Relaxed point defects in Sr2SnO4 (P42/ncm)

Each is one defect in a periodic cell, named by the atoms that it adds and removes. Nearby atoms may have rearranged, and its site needn't be the most stable one. Unless it was free, the lattice is the bulk crystal's, which may come from another functional.

Sr in place of one Sn atom (O64Sn15Sr33, charge -2), loosely relaxed in r2SCAN:
112
Lattice="11.5457 0 0 0 11.5457 0 0 0 12.5012" pbc="T T T"
O 4.333 1.439 0.018
Sn 11.542 2.894 0.008
O 1.441 4.331 0.021
O 7.208 4.336 -0.001
Sn 2.896 11.539 0.007
O 4.332 4.33 0.344
O 10.092 4.332 0.341
O 4.334 10.09 0.34
O 10.09 10.088 0.301
Sr 0.071 0.066 1.782
Sr 5.83 0.061 1.842
Sr 2.814 2.812 1.844
Sr 8.583 2.813 1.834
Sr 0.065 5.827 1.842
Sr 5.856 5.851 1.826
Sr 2.813 8.584 1.834
Sr 8.616 8.615 1.856
O 2.701 0.197 2.044
O 8.388 0.208 2.013
O 0.197 2.696 2.045
O 6.011 2.657 2.018
O 2.663 6.012 2.018
O 8.443 6.029 2.019
O 0.209 8.384 2.012
O 6.028 8.439 2.02
O 11.074 11.069 3.92
O 3.281 3.277 4.117
O 8.747 3.206 4.18
O 5.633 5.625 4.191
O 11.286 5.597 4.201
O 3.201 8.752 4.18
O 5.592 11.286 4.201
O 8.785 8.777 4.269
Sr 5.771 2.986 4.384
Sr 11.396 2.984 4.438
Sr 2.988 5.765 4.384
Sr 8.699 5.777 4.412
Sr 5.779 8.697 4.414
Sr 11.431 8.719 4.413
Sr 2.984 11.391 4.438
Sr 8.722 11.425 4.415
O 1.582 1.576 5.649
O 7.181 1.457 5.947
O 1.465 7.174 5.95
O 7.199 7.189 5.991
Sn 2.931 2.93 6.132
O 4.356 1.452 6.189
O 9.97 1.584 6.24
Sn 8.595 2.948 6.248
O 1.449 4.35 6.184
Sn 0 5.772 6.249
Sn 5.773 5.771 6.248
O 4.363 7.188 6.239
Sn 2.95 8.594 6.249
Sr 0.001 11.543 6.245
Sn 5.774 11.544 6.249
O 7.18 4.352 6.257
O 10.096 7.194 6.312
O 1.58 9.963 6.258
O 7.19 10.089 6.304
Sn 8.614 8.612 6.363
O 4.346 4.352 6.508
O 10.079 4.371 6.548
O 4.368 10.083 6.548
O 9.964 9.966 6.842
Sr 2.819 0.116 8.081
Sr 8.562 0.15 8.059
Sr 0.115 2.822 8.081
Sr 5.77 2.842 8.082
Sr 2.844 5.766 8.083
Sr 8.554 5.78 8.112
Sr 0.153 8.561 8.058
Sr 5.778 8.554 8.112
O 2.761 2.761 8.226
O 5.953 0.254 8.296
O 8.347 2.789 8.317
O 0.258 5.948 8.297
O 5.91 5.915 8.305
O 2.803 8.337 8.317
O 8.267 8.268 8.379
O 0.466 0.47 8.572
O 5.517 3.103 10.475
O 11.335 3.156 10.484
O 3.106 5.512 10.476
O 8.886 5.53 10.477
O 11.347 8.847 10.451
O 5.533 8.884 10.478
O 3.159 11.334 10.483
O 8.849 11.346 10.452
Sr 2.927 2.927 10.639
Sr 8.73 2.958 10.663
Sr 5.694 5.69 10.67
Sr 11.484 5.714 10.654
Sr 2.96 8.729 10.663
Sr 8.73 8.731 10.652
Sr 5.719 11.48 10.654
Sr 11.478 11.475 10.714
O 1.457 1.454 12.196
O 7.212 1.452 12.156
O 1.454 7.209 12.155
O 7.214 7.212 12.151
Sn 8.65 0.002 12.489
O 10.084 1.46 12.5
Sn 5.767 2.885 12.499
Sn 2.887 5.764 12.499
Sn 8.659 5.778 12.497
O 4.338 7.206 12.497
O 10.105 7.212 12.473
Sn 0.005 8.648 12.488
Sn 5.78 8.657 12.498
O 1.462 10.082 12.5
O 7.214 10.102 12.476

Sr in place of one Sn atom (O64Sn15Sr33, charge -1, atomic moments summing to 0.8 μB), relaxed in r2SCAN:
112
Lattice="11.5457 0 0 0 11.5457 0 0 0 12.5012" pbc="T T T"
O 4.326 1.44 0.015
Sn 5.765 2.885 -0.001
Sn 11.541 2.895 0.006
O 1.443 4.323 0.017
Sn 2.888 5.762 -0.001
Sn 2.897 11.539 0.006
O 4.331 4.328 0.343
O 10.097 4.331 0.328
O 4.333 10.095 0.328
O 10.113 10.11 0.288
Sr 0.081 0.078 1.775
Sr 5.841 0.058 1.831
Sr 2.818 2.817 1.846
Sr 8.585 2.817 1.831
Sr 0.063 5.836 1.832
Sr 5.855 5.85 1.823
Sr 2.818 8.584 1.831
Sr 8.623 8.621 1.86
O 2.68 0.191 2.045
O 8.425 0.195 2.025
O 6.012 2.65 2.017
O 0.191 2.677 2.046
O 2.656 6.012 2.017
O 8.45 6.028 2.02
O 0.196 8.419 2.024
O 6.027 8.446 2.021
O 11.094 11.091 3.986
O 3.282 3.279 4.116
O 8.749 3.19 4.181
O 5.634 5.628 4.193
O 11.288 5.632 4.199
O 3.188 8.753 4.181
O 5.631 11.29 4.198
O 8.816 8.811 4.284
Sr 5.765 2.992 4.38
Sr 11.395 3.011 4.429
Sr 2.995 5.76 4.381
Sr 8.694 5.765 4.415
Sr 11.448 8.639 4.433
Sr 5.769 8.694 4.416
Sr 3.013 11.391 4.428
Sr 8.642 11.441 4.434
O 1.57 1.562 5.614
O 7.175 1.462 5.962
O 1.471 7.166 5.962
O 7.208 7.199 5.981
Sn 2.919 2.918 6.122
O 4.341 1.436 6.178
O 9.978 1.577 6.244
Sn 8.599 2.945 6.248
O 1.431 4.333 6.175
Sn 0 5.771 6.248
Sn 5.773 5.771 6.248
O 4.361 7.19 6.241
Sn 2.946 8.598 6.248
Sr 0 11.544 6.247
Sn 5.773 11.544 6.248
O 7.183 4.351 6.254
O 10.114 7.209 6.321
O 1.57 9.968 6.255
O 7.204 10.106 6.317
Sn 8.626 8.625 6.373
O 4.338 4.343 6.516
O 10.074 4.378 6.535
O 4.372 10.079 6.535
O 9.976 9.98 6.879
Sr 2.902 0.098 8.062
Sr 8.532 0.15 8.068
Sr 5.778 2.85 8.08
Sr 0.1 2.904 8.062
Sr 2.849 5.775 8.081
Sr 8.548 5.781 8.116
Sr 0.152 8.533 8.067
Sr 5.782 8.551 8.115
O 2.731 2.728 8.212
O 5.914 0.254 8.298
O 8.358 2.788 8.315
O 0.255 5.911 8.298
O 5.911 5.916 8.303
O 2.798 8.349 8.315
O 8.265 8.264 8.38
O 0.451 0.451 8.509
O 5.518 3.095 10.475
O 11.348 3.12 10.471
O 3.099 5.515 10.475
O 8.892 5.53 10.478
O 5.533 8.89 10.479
O 11.354 8.864 10.45
O 3.122 11.347 10.471
O 8.868 11.352 10.451
Sr 2.922 2.922 10.635
Sr 8.727 2.959 10.665
Sr 5.694 5.69 10.672
Sr 11.486 5.704 10.664
Sr 2.96 8.726 10.664
Sr 8.727 8.727 10.65
Sr 5.707 11.482 10.665
Sr 11.467 11.463 10.721
O 1.434 1.431 12.208
O 7.213 1.447 12.169
O 1.45 7.211 12.168
O 7.215 7.213 12.154
Sn 8.65 0.002 12.49
O 10.099 1.445 12.498
O 7.211 4.333 12.499
Sn 8.659 5.779 12.497
O 4.336 7.209 12.497
O 10.104 7.218 12.477
Sn 0.006 8.647 12.49
Sn 5.782 8.656 12.497
O 1.447 10.096 12.499
O 7.221 10.102 12.479

Sn in place of one O atom (O63Sn17Sr32, charge +2), loosely relaxed in r2SCAN:
112
Lattice="11.5457 0 0 0 11.5457 0 0 0 12.5012" pbc="T T T"
Sn 11.481 2.854 0.035
Sn 5.76 8.649 0.024
Sn 2.798 11.528 0.039
O 10.21 10.186 0.067
O 7.134 4.316 0.174
O 10.064 4.351 0.172
Sn 2.814 5.757 0.243
O 4.275 7.222 0.21
O 4.462 10.284 0.197
O 1.343 4.322 0.251
O 3.97 4.436 1.433
Sr 11.284 6.141 1.729
Sn 4.058 2.402 1.805
Sr 8.538 2.746 1.77
Sr 5.972 5.909 1.846
Sr 2.77 8.731 1.845
Sr 8.693 8.673 1.776
Sr 11.479 11.534 1.83
O 0.114 8.672 1.891
Sr 6.079 11.358 1.892
O 8.587 0.06 1.961
O 8.57 6.048 2.005
O 2.412 11.205 1.999
O 11.377 2.578 2.067
O 6.038 8.607 2.052
O 6.039 2.343 2.24
O 2.224 6.328 2.161
Sr 1.691 4.007 2.773
O 3.404 2.698 3.924
O 11.251 5.526 4.041
O 8.691 2.99 4.206
O 5.723 5.642 4.198
O 3.179 8.782 4.249
O 8.932 8.851 4.204
O 11.336 11.335 4.235
O 5.595 11.263 4.253
Sr 2.963 11.49 4.349
Sr 8.731 5.69 4.39
Sr 3.199 6.125 4.391
Sr 5.792 8.719 4.443
Sr 11.523 8.757 4.365
Sr 8.717 11.427 4.425
Sr 11.158 2.671 4.46
Sr 5.886 2.955 4.513
O 1.616 4.335 5.511
O 1.417 1.505 5.866
O 1.454 7.226 5.891
O 7.28 7.197 5.945
O 7.19 1.428 6.047
Sn 2.913 2.885 6.1
Sn 0.096 5.68 6.061
O 10.034 1.305 6.202
Sn 5.833 5.778 6.234
O 10.154 7.104 6.242
Sn 8.733 8.612 6.24
O 1.538 10.139 6.236
O 7.279 10.082 6.245
O 4.281 1.395 6.328
Sn 8.674 2.841 6.26
O 7.28 4.331 6.324
O 4.399 7.236 6.265
Sn 2.927 8.666 6.299
Sn 0.046 11.512 6.27
Sn 5.771 11.498 6.269
O 10.219 4.204 6.364
O 4.382 4.303 6.364
O 10.21 10.012 6.587
O 4.355 10.074 6.672
Sr 8.593 0.026 8.025
Sr 5.868 2.79 7.979
Sr 8.627 5.789 8.022
Sr 0.111 8.428 7.999
Sr 2.894 0.161 8.131
Sr 0.031 2.853 8.069
O 0.382 5.657 8.125
Sr 2.949 5.678 8.127
Sr 5.903 8.56 8.056
O 2.624 2.947 8.163
O 5.912 5.991 8.248
O 5.987 0.169 8.29
O 0.318 0.288 8.267
O 8.691 2.672 8.262
O 2.664 8.319 8.299
O 8.478 8.366 8.253
O 6.263 3.392 10.156
O 11.27 8.705 10.31
O 8.793 5.619 10.427
O 8.777 11.279 10.359
O 0.002 3.141 10.48
O 5.519 8.702 10.475
O 3.392 0.443 10.634
Sr 2.602 2.915 10.65
Sr 8.725 2.997 10.591
Sr 11.432 5.699 10.618
Sr 5.823 5.816 10.586
Sr 8.732 8.65 10.61
Sr 5.827 11.29 10.612
Sr 11.393 11.455 10.589
O 3.258 5.409 10.731
Sr 2.987 8.432 10.651
Sn 5.801 2.871 12.026
O 1.59 9.991 11.997
O 1.37 7.127 12.099
O 7.128 1.32 12.175
O 7.146 7.168 12.248
O 1.245 1.29 12.262
O 9.96 1.524 12.304
Sn 0.027 8.68 12.323
O 10.024 7.297 12.416
O 7.308 9.99 12.425
Sn 8.67 11.515 12.381
Sn 8.618 5.771 12.465

Sn in place of one O atom (O63Sn17Sr32, charge +4), loosely relaxed in r2SCAN:
112
Lattice="11.5457 0 0 0 11.5457 0 0 0 12.5012" pbc="T T T"
Sn 8.679 5.749 0.014
Sn 5.748 8.68 0.011
Sn 2.854 0.029 0.068
O 10.14 1.423 0.11
O 4.288 1.461 0.121
Sn 0.03 2.853 0.07
O 1.458 4.29 0.117
O 1.42 10.141 0.103
O 4.419 4.418 0.189
O 10.008 10.007 0.18
O 10.163 4.264 0.519
O 4.263 10.163 0.52
Sr 3.079 3.081 1.731
Sr 11.345 11.343 1.722
Sr 5.958 0.071 1.81
Sr 8.477 2.814 1.811
Sr 5.855 5.858 1.828
Sr 0.069 5.956 1.81
Sr 2.809 8.475 1.812
Sr 8.572 8.574 1.826
O 8.535 0.123 2.024
O 5.903 2.756 2.029
O 2.754 5.897 2.029
O 8.433 5.995 2.034
O 5.996 8.439 2.029
O 0.127 8.536 2.025
O 2.485 0.378 2.306
O 0.385 2.487 2.307
Sn 1.433 1.425 3.749
O 3.092 3.072 4.141
O 11.351 11.342 4.136
O 8.593 3.179 4.227
O 11.25 5.845 4.227
O 3.182 8.576 4.229
O 5.856 11.256 4.228
O 5.654 5.663 4.286
O 8.77 8.771 4.284
Sr 5.82 3.013 4.424
Sr 10.985 3.454 4.378
Sr 2.992 5.824 4.427
Sr 5.862 8.572 4.439
Sr 11.417 8.612 4.423
Sr 3.459 10.978 4.373
Sr 8.607 11.439 4.424
Sr 8.56 5.869 4.453
O 7.188 1.473 6.034
O 1.41 7.248 6.033
O 4.161 1.268 6.094
O 10.219 1.554 6.081
O 1.337 4.22 6.08
O 7.186 7.243 6.134
O 1.615 10.273 6.079
Sn 2.926 2.911 6.189
Sn 11.519 11.506 6.19
Sn 8.624 2.901 6.292
Sn 11.53 5.81 6.293
Sn 2.899 8.622 6.294
Sn 5.811 11.531 6.295
O 7.19 4.332 6.395
Sn 5.761 5.765 6.354
O 4.258 7.119 6.411
O 10.098 7.241 6.399
Sn 8.664 8.668 6.353
O 7.311 10.17 6.4
O 10.025 4.407 6.491
O 4.465 9.967 6.464
O 10.163 10.093 6.546
O 4.34 4.265 6.55
Sr 8.587 0.059 8.121
O 0.33 0.34 8.13
O 2.539 2.557 8.128
Sr 5.882 2.831 8.126
Sr 11.512 2.918 8.11
Sr 2.823 5.835 8.121
Sr 0.053 8.55 8.124
Sr 2.924 11.503 8.101
Sr 8.581 5.848 8.157
Sr 5.855 8.574 8.161
O 5.848 0.252 8.306
O 8.58 2.632 8.306
O 0.255 5.854 8.306
O 2.628 8.597 8.305
O 5.937 5.932 8.382
O 8.493 8.497 8.379
O 5.507 2.977 10.461
O 11.395 3.035 10.527
O 2.98 5.506 10.459
O 8.97 5.461 10.516
O 11.445 8.913 10.456
O 5.457 8.967 10.514
O 3.038 11.4 10.526
O 8.923 11.45 10.456
Sr 0.009 -0.001 10.592
Sr 2.882 2.873 10.593
Sr 8.778 2.897 10.692
Sr 5.687 5.686 10.723
Sr 11.533 5.651 10.691
Sr 8.741 8.739 10.721
Sr 2.896 8.775 10.688
Sr 5.655 11.533 10.687
O 7.214 7.215 12.169
O 1.442 1.442 12.273
O 7.214 1.441 12.275
O 1.443 7.214 12.276
Sn 5.779 2.887 12.469
O 7.262 4.284 12.474
Sn 2.887 5.777 12.468
O 10.145 7.164 12.478
O 4.285 7.26 12.478
Sn 11.541 8.648 12.464
O 7.165 10.145 12.47
Sn 8.65 11.541 12.463

Sn in place of one O atom (O63Sn17Sr32, charge +6), loosely relaxed in r2SCAN:
112
Lattice="11.5457 0 0 0 11.5457 0 0 0 12.5012" pbc="T T T"
O 1.61 1.472 0.081
Sn 0.039 2.88 0.084
O 10.235 4.415 0.139
Sn 2.915 5.719 0.147
O 4.36 7.155 0.075
O 1.513 10.087 0.129
O 10.152 10.151 0.071
Sn 5.971 2.854 0.174
O 4.384 10.102 0.161
O 1.781 3.981 0.557
O 4.399 4.132 0.708
Sn 3.174 2.47 1.397
Sr 11.18 6.216 1.736
Sr 5.959 5.979 1.817
Sr 2.845 8.587 1.832
Sr 8.639 8.755 1.771
Sr 11.404 11.498 1.82
O 8.593 0.129 1.895
O 3.257 0.443 1.87
Sr 8.814 2.813 1.877
O 8.509 5.805 1.889
Sr 5.926 11.41 1.872
O 6.32 2.404 2.039
O 0.051 8.622 1.995
O 6.044 8.586 1.987
O 11.412 2.61 2.105
O 2.652 6.136 2.121
Sr 1.39 4.305 3.063
O 3.243 2.862 3.342
O 11.231 5.792 4.088
O 8.783 2.931 4.214
O 5.745 5.773 4.155
O 3.175 8.805 4.21
O 8.812 8.825 4.239
O 5.689 11.293 4.219
O 11.294 11.427 4.245
Sr 5.774 2.937 4.302
Sr 8.675 5.731 4.392
Sr 5.854 8.721 4.427
Sr 11.453 8.701 4.443
Sr 3.03 11.514 4.354
Sr 8.618 11.464 4.415
Sr 11.189 2.482 4.518
Sr 3.275 6.138 4.451
O 1.497 4.254 5.548
O 1.482 1.451 5.913
O 1.507 7.183 5.947
O 4.294 1.527 6.017
O 7.15 1.489 6.025
O 4.284 4.347 6.139
Sn 0.054 5.719 6.117
O 7.26 7.193 6.079
Sn 5.759 0.017 6.24
Sn 2.855 2.917 6.206
O 7.222 4.326 6.155
Sn 5.818 5.776 6.207
O 1.465 10.094 6.205
O 10.024 1.352 6.35
Sn 8.639 2.876 6.251
O 10.153 7.162 6.336
O 4.432 7.276 6.314
Sn 8.699 8.64 6.301
Sn 2.923 8.687 6.263
O 7.238 10.128 6.337
Sn 0.006 11.497 6.3
O 10.187 4.234 6.379
O 10.163 10.039 6.608
O 4.317 10.157 6.551
Sr 5.848 2.897 7.866
Sr 2.852 0.084 8.016
Sr 8.554 0.077 8.035
Sr 8.609 5.79 8.005
Sr 0.134 8.496 8.012
Sr 5.861 8.601 8.018
Sr 0.046 2.879 8.075
O 0.406 5.631 8.144
Sr 2.948 5.795 8.101
O 2.742 2.938 8.206
O 0.314 0.298 8.277
O 5.792 0.366 8.269
O 8.436 2.82 8.285
O 5.805 5.659 8.256
O 2.716 8.402 8.283
O 8.438 8.4 8.308
O 8.911 11.346 10.347
O 8.982 5.597 10.364
O 5.517 8.692 10.425
O 0.038 8.802 10.409
O 2.995 11.415 10.408
Sr 11.51 5.777 10.549
Sr 2.659 2.892 10.557
Sr 8.908 2.981 10.594
O 0.182 3.133 10.557
Sr 5.696 6.02 10.593
Sr 2.883 8.674 10.629
Sr 8.774 8.741 10.613
Sr 5.724 11.332 10.569
Sr 11.503 11.427 10.588
O 3.149 5.347 10.653
O 7.19 1.498 11.811
O 7.09 4.358 12.029
O 4.322 1.699 12.209
O 7.232 7.216 12.191
Sn 8.672 0.036 12.342
O 10.145 1.478 12.322
Sn 8.665 5.781 12.347
O 1.373 7.062 12.271
O 10.026 7.331 12.414
Sn 0.027 8.686 12.432
O 7.224 10.132 12.359
Sn 2.941 11.46 12.394
Sn 5.803 8.653 12.458

Sn in place of one O atom (O63Sn17Sr32, charge -2), loosely relaxed in r2SCAN:
112
Lattice="11.5457 0 0 0 11.5457 0 0 0 12.5012" pbc="T T T"
O 7.375 9.953 -0.001
Sn 5.813 2.903 0.145
Sn 2.84 11.532 0.138
O 10.069 4.316 0.23
O 4.329 4.512 0.234
O 4.389 9.979 0.231
O 10.171 10.146 0.228
Sr 11.471 0.105 1.841
Sn 4.308 1.458 1.75
Sr 8.738 2.79 1.836
Sr 5.88 5.791 1.822
Sr 11.452 5.914 1.772
Sr 8.756 8.534 1.778
Sr 2.798 8.644 1.804
O 8.623 0.154 2.013
O 0.032 2.728 2.015
O 8.584 6.012 1.971
O 2.607 6.077 1.986
O 0.071 8.42 1.969
O 6.043 8.364 1.991
Sr 2.334 3.61 2.099
Sr 6.296 10.855 2.061
O 6.505 3.494 2.183
O 2.156 10.931 2.18
O 8.985 2.974 4.239
O 11.449 5.467 4.166
O 8.762 8.961 4.169
O 11.217 11.458 4.238
Sr 5.648 3.029 4.335
O 2.968 3.42 4.336
O 5.463 5.768 4.266
O 3.197 8.659 4.26
O 5.71 11.02 4.321
Sr 3.013 11.4 4.334
Sr 8.696 5.609 4.366
Sr 2.935 5.939 4.438
Sr 5.73 8.503 4.439
Sr 11.511 8.825 4.363
Sr 8.739 11.523 4.449
Sr 11.456 2.906 4.457
O 7.207 1.415 5.911
O 1.452 1.472 5.907
O 7.244 7.182 5.971
O 10.104 7.212 5.967
O 1.415 7.251 5.97
O 4.329 1.44 6.099
O 7.19 4.307 6.072
O 1.472 10.127 6.067
Sn 0.028 0.018 6.244
Sn 8.63 2.866 6.247
Sn 11.526 5.776 6.202
Sn 8.683 8.651 6.201
Sn 2.885 2.919 6.28
Sn 5.765 5.751 6.304
Sn 2.894 8.681 6.299
Sn 5.777 11.511 6.272
O 10.101 1.442 6.411
O 1.4 4.341 6.472
O 10.073 4.332 6.507
O 4.327 7.214 6.476
O 7.263 10.089 6.466
O 10.134 10.096 6.509
O 4.329 4.342 6.679
O 4.334 10.087 6.659
Sr 2.87 0.081 8.111
Sr 8.575 0.07 8.068
Sr 0.084 2.809 8.069
Sr 5.788 2.797 8.116
Sr 8.658 5.819 8.059
Sr 2.727 5.878 8.077
Sr 0.001 8.609 8.058
Sr 5.935 8.555 8.073
O 0.049 6.074 8.233
O 8.613 8.356 8.231
O 0.295 0.148 8.265
O 5.937 0.28 8.293
O 2.717 2.597 8.298
O 8.363 2.734 8.268
O 6.112 5.909 8.31
O 2.55 8.53 8.306
O 11.335 3.157 10.39
O 2.97 5.487 10.383
O 8.957 5.607 10.391
O 11.244 8.831 10.389
O 5.704 8.94 10.382
O 8.873 11.273 10.389
O 5.441 2.927 10.5
O 3.214 11.503 10.495
Sr 8.721 2.958 10.639
Sr 11.475 5.747 10.607
Sr 8.721 8.671 10.605
Sr 3.033 8.844 10.645
Sr 11.481 11.456 10.634
Sr 2.941 2.88 10.72
Sr 5.629 5.582 10.652
Sr 5.712 11.543 10.715
O 1.303 1.403 12.137
O 7.32 1.444 12.145
O 7.177 7.124 12.109
O 1.439 7.265 12.102
O 7.216 4.324 12.167
O 1.478 10.07 12.167
O 4.301 7.248 12.277
O 10.085 1.458 12.367
Sn 11.517 2.889 12.423
Sn 8.652 5.747 12.41
Sn 2.855 5.841 12.405
O 10.085 7.231 12.425
Sn 5.808 8.592 12.407
Sn 0.008 8.683 12.407
Sn 8.689 11.536 12.423
O 1.324 4.439 12.49

Sn in place of one O atom (O63Sn17Sr32, charge +3, atomic moments summing to 0.6 μB), relaxed in r2SCAN:
112
Lattice="11.5457 0 0 0 11.5457 0 0 0 12.5012" pbc="T T T"
Sn 0.017 2.879 0.045
O 7.297 4.17 0.114
Sn 2.872 5.757 0.075
O 10.233 10.226 0.148
O 4.482 10.253 0.129
O 10.149 4.393 0.208
O 1.386 4.372 0.324
O 4.498 4.487 0.255
Sr 11.291 6.174 1.674
Sr 0.03 -0.001 1.822
Sr 8.73 2.775 1.793
Sr 5.897 5.952 1.792
Sr 2.883 8.668 1.81
Sr 8.667 8.672 1.797
Sn 3.536 2.207 1.911
Sr 6.004 11.328 1.872
O 2.992 0.112 2.044
O 8.548 0.102 1.993
O 5.67 2.364 2.014
O 8.545 6.04 1.973
O 5.97 8.564 1.99
O 0.164 8.657 1.972
O 11.407 2.583 2.089
O 2.756 6.113 2.102
Sr 1.554 4.152 2.908
O 3.292 2.657 3.99
O 11.298 5.671 4.02
O 8.704 2.96 4.195
O 5.728 5.643 4.174
O 3.174 8.774 4.243
O 8.871 8.835 4.216
O 11.33 11.388 4.239
O 5.637 11.287 4.254
Sr 5.85 2.909 4.441
Sr 8.713 5.692 4.377
Sr 5.832 8.696 4.435
Sr 11.5 8.707 4.412
Sr 8.691 11.423 4.432
Sr 11.178 2.551 4.503
Sr 3.247 6.112 4.46
Sr 3.03 11.422 4.499
O 1.526 4.273 5.535
O 1.45 1.431 5.945
O 1.5 7.169 5.942
O 7.205 1.418 5.999
O 7.287 7.156 5.998
Sn 2.895 2.876 6.124
Sn 0.069 5.681 6.067
Sn 5.831 5.743 6.239
O 10.167 7.128 6.236
O 1.477 10.074 6.217
O 10.028 1.326 6.285
O 4.333 1.442 6.321
Sn 8.638 2.842 6.267
O 10.185 4.205 6.33
O 4.319 4.337 6.28
O 7.234 4.292 6.256
O 4.451 7.263 6.288
Sn 8.719 8.601 6.259
Sn 2.929 8.654 6.304
O 7.253 10.05 6.283
Sn 0.021 11.49 6.292
Sn 5.798 11.511 6.285
O 10.175 10.017 6.578
O 4.321 10.122 6.614
Sr 8.636 5.76 8.042
Sr 0.1 8.459 8.025
Sr 8.599 0.032 8.055
Sr 2.84 0.141 8.065
Sr 5.826 2.823 8.076
Sr 0.044 2.864 8.087
O 0.315 5.654 8.126
Sr 2.874 5.732 8.078
Sr 5.906 8.531 8.061
O 2.62 2.957 8.161
O 6.029 0.214 8.284
O 0.272 0.252 8.285
O 8.527 2.75 8.297
O 5.906 5.823 8.276
O 2.67 8.36 8.295
O 8.515 8.356 8.278
O 3.239 0.22 10.432
O 8.862 5.53 10.427
O 5.573 8.792 10.409
O 11.427 8.841 10.38
O 8.807 11.358 10.411
O 5.455 3.017 10.463
O 0.029 3.113 10.5
O 2.954 5.55 10.521
Sr 2.8 2.941 10.607
Sr 0 5.674 10.613
Sr 5.623 5.697 10.646
Sr 2.941 8.593 10.643
Sr 8.75 8.693 10.616
Sr 5.807 11.398 10.587
Sr 11.438 11.5 10.623
Sr 8.744 2.953 10.664
O 7.067 1.315 12.242
O 7.099 7.08 12.173
O 1.311 1.295 12.308
O 1.365 7.166 12.257
Sn 2.93 0.035 12.415
O 9.996 1.545 12.367
Sn 8.638 5.764 12.436
O 10.009 7.352 12.417
Sn 5.79 8.644 12.43
Sn 0.041 8.72 12.401
O 1.63 10.044 12.386
O 7.352 9.968 12.441
Sn 8.67 11.54 12.436
Sn 5.758 2.875 12.451
O 4.234 7.314 12.494

Sn in place of one O atom (O63Sn17Sr32, charge +1, atomic moments summing to 0.7 μB), loosely relaxed in r2SCAN:
112
Lattice="11.5457 0 0 0 11.5457 0 0 0 12.5012" pbc="T T T"
Sn 11.481 2.859 0.047
Sn 5.789 8.611 0.003
Sn 2.886 0.051 0.076
O 4.323 7.168 0.15
O 10.201 10.186 0.088
O 7.15 4.298 0.177
O 10.066 4.345 0.194
Sn 2.822 5.761 0.208
O 4.423 10.117 0.152
O 1.308 4.366 0.259
O 4.021 4.474 1.336
Sr 11.296 6.138 1.73
Sn 3.992 2.417 1.777
Sr 8.527 2.726 1.764
Sr 5.98 5.907 1.843
Sr 2.781 8.736 1.822
Sr 8.704 8.679 1.772
Sr 0.005 11.526 1.812
O 0.095 8.651 1.905
Sr 6.023 11.344 1.857
O 8.541 0.057 1.957
O 8.58 6.059 1.998
O 6.061 8.571 2.044
O 11.378 2.584 2.081
O 2.446 11.177 2.072
O 5.984 2.313 2.217
O 2.244 6.326 2.151
Sr 1.703 4.016 2.773
O 11.25 5.545 4.049
O 3.387 2.777 4.06
O 8.685 3.008 4.194
O 5.71 5.63 4.208
O 8.941 8.842 4.196
O 11.319 11.342 4.223
O 3.187 8.764 4.254
O 5.594 11.266 4.251
Sr 8.734 5.695 4.383
Sr 3.192 6.123 4.401
Sr 5.79 8.717 4.433
Sr 11.532 8.759 4.362
Sr 8.705 11.425 4.404
Sr 2.979 11.5 4.368
Sr 11.169 2.682 4.461
Sr 5.857 2.954 4.5
O 1.591 4.35 5.559
O 1.415 1.497 5.893
O 1.452 7.232 5.908
O 7.28 7.197 5.937
O 7.191 1.432 6.027
Sn 2.916 2.9 6.122
Sn 0.088 5.689 6.072
O 10.025 1.312 6.183
Sn 8.666 2.844 6.248
Sn 5.83 5.779 6.249
O 10.151 7.108 6.245
Sn 8.735 8.612 6.23
O 1.525 10.133 6.221
O 7.281 10.077 6.222
O 7.274 4.329 6.325
O 4.403 7.241 6.28
Sn 2.928 8.666 6.305
Sn 0.033 11.515 6.254
Sn 5.779 11.5 6.273
O 4.305 1.405 6.371
O 10.209 4.209 6.365
O 4.382 4.324 6.441
O 10.206 10.011 6.572
O 4.354 10.081 6.661
Sr 8.621 0.02 8.033
Sr 5.88 2.781 7.987
Sr 8.634 5.791 8.033
Sr 0.107 8.442 8.007
Sr 2.845 0.146 8.082
Sr 0.011 2.85 8.077
O 0.36 5.676 8.139
Sr 5.916 8.568 8.054
O 2.586 2.949 8.17
Sr 2.93 5.692 8.166
O 8.494 8.376 8.247
O 6.049 0.144 8.29
O 0.268 0.279 8.257
O 8.679 2.667 8.255
O 5.963 6.015 8.259
O 2.658 8.346 8.309
O 6.251 3.389 10.167
O 11.303 8.769 10.32
O 8.834 5.588 10.425
O 5.565 8.686 10.444
O 8.817 11.285 10.362
O 3.274 0.267 10.476
O 11.543 3.135 10.483
Sr 2.6 2.85 10.64
Sr 8.716 2.985 10.594
Sr 11.47 5.689 10.633
Sr 5.776 5.817 10.593
Sr 8.746 8.665 10.606
Sr 5.768 11.279 10.606
Sr 11.449 11.464 10.61
O 3.215 5.344 10.699
Sr 3.004 8.621 10.676
Sn 5.777 2.865 12.043
O 1.421 7.177 12.073
O 1.566 10.055 12.127
O 7.101 1.299 12.159
O 7.177 7.151 12.217
O 1.239 1.315 12.277
O 9.939 1.54 12.329
Sn 0.042 8.696 12.336
O 10.053 7.287 12.395
O 7.308 9.983 12.409
Sn 8.663 11.516 12.379
Sn 8.633 5.759 12.458
